Relaxed crystal structures

KClO3 (P-43m), relaxed in r2SCAN:
{"group": "P-43m", "cell": {"a": 7.55}, "sites": [["K", "4e", 0.2368, 0.2368, 0.2368], ["Cl", "1a", 0, 0, 0], ["Cl", "3c", 0, 0.5, 0.5], ["O", "12i", 0.3888, 0.3888, 0.8895]]}

KClO3 (I-43m), relaxed in r2SCAN:
{"group": "I-43m", "cell": {"a": 8.79}, "sites": [["K", "8c", 0.1946, 0.1946, 0.1946], ["Cl", "2a", 0, 0, 0], ["Cl", "6b", 0, 0.5, 0.5], ["O", "24g", 0.0943, 0.0943, 0.5965]]}

KClO3 (P3m1), relaxed in r2SCAN:
{"group": "P3m1", "cell": {"a": 5.493, "c": 9.629}, "sites": [["K", "1a", 0, 0, 0], ["O", "1a", 0, 0, 0.2784], ["Cl", "1a", 0, 0, 0.4299], ["O", "3d", 0.8558, 0.1442, 0.4768], ["K", "1b", "1/3", "2/3", 0.2859], ["O", "3d", 0.1903, 0.8097, 0.7883], ["Cl", "1b", "1/3", "2/3", 0.8401], ["O", "1b", "1/3", "2/3", 0.9905], ["K", "1c", "2/3", "1/3", 0.7052], ["O", "1c", "2/3", "1/3", 0.976], ["Cl", "1c", "2/3", "1/3", 0.1483]]}

K3(ClO4)2Cl (P3m1), no spin, relaxed in r2SCAN:
{"group": "P3m1", "cell": {"a": 5.382, "c": 10.173}, "sites": [["K", "1a", 0, 0, 0], ["O", "1a", 0, 0, 0.2684], ["Cl", "1a", 0, 0, 0.4117], ["O", "3d", 0.8532, 0.1468, 0.4567], ["K", "1b", "1/3", "2/3", 0.2434], ["O", "3d", 0.1868, 0.8132, 0.7749], ["Cl", "1b", "1/3", "2/3", 0.8232], ["O", "1b", "1/3", "2/3", 0.9649], ["K", "1c", "2/3", "1/3", 0.6619], ["Cl", "1c", "2/3", "1/3", 0.095]]}

KClO3 (P-4m2), relaxed in r2SCAN:
{"group": "P-4m2", "cell": {"a": 6.365, "c": 8.828}, "sites": [["Cl", "1a", 0, 0, 0], ["K", "2g", 0, 0.5, 0.093], ["Cl", "2f", 0.5, 0.5, 0.2458], ["K", "2g", 0, 0.5, 0.6141], ["Cl", "1d", 0, 0, 0.5], ["O", "4k", 0.314, 0.5, 0.3394], ["O", "4k", 0.3132, 0.5, 0.8486], ["O", "4j", 0.1853, 0, 0.595]]}

KClO3 (P-6), no spin, relaxed in r2SCAN:
{"group": "P-6", "cell": {"a": 9.927, "c": 5.187}, "sites": [["Cl", "1b", 0, 0, 0.5], ["K", "3j", 0.2063, 0.9531, 0], ["K", "1f", "2/3", "1/3", 0.5], ["Cl", "3j", 0.5691, 0.0148, 0], ["O", "3j", 0.7381, 0.0912, 0], ["O", "3j", 0.5055, 0.8491, 0], ["O", "6l", 0.5169, 0.0612, 0.2264]]}

KClO3 (P-6), relaxed in r2SCAN:
{"group": "P-6", "cell": {"a": 9.926, "c": 5.187}, "sites": [["Cl", "1b", 0, 0, 0.5], ["K", "3j", 0.2062, 0.9532, 0], ["K", "1f", "2/3", "1/3", 0.5], ["Cl", "3j", 0.569, 0.0148, 0], ["O", "3j", 0.738, 0.0913, 0], ["O", "3j", 0.5056, 0.849, 0], ["O", "6l", 0.5167, 0.0611, 0.2265]]}

KClO3 (I-42m), relaxed in r2SCAN:
{"group": "I-42m", "cell": {"a": 8.914, "c": 8.888}, "sites": [["Cl", "2a", 0, 0, 0], ["Cl", "2b", 0, 0, 0.5], ["Cl", "4d", 0, 0.5, 0.25], ["K", "8i", 0.223, 0.223, 0.1079], ["O", "8i", 0.4057, 0.4057, 0.9066], ["O", "16j", 0.8775, 0.554, 0.3425]]}
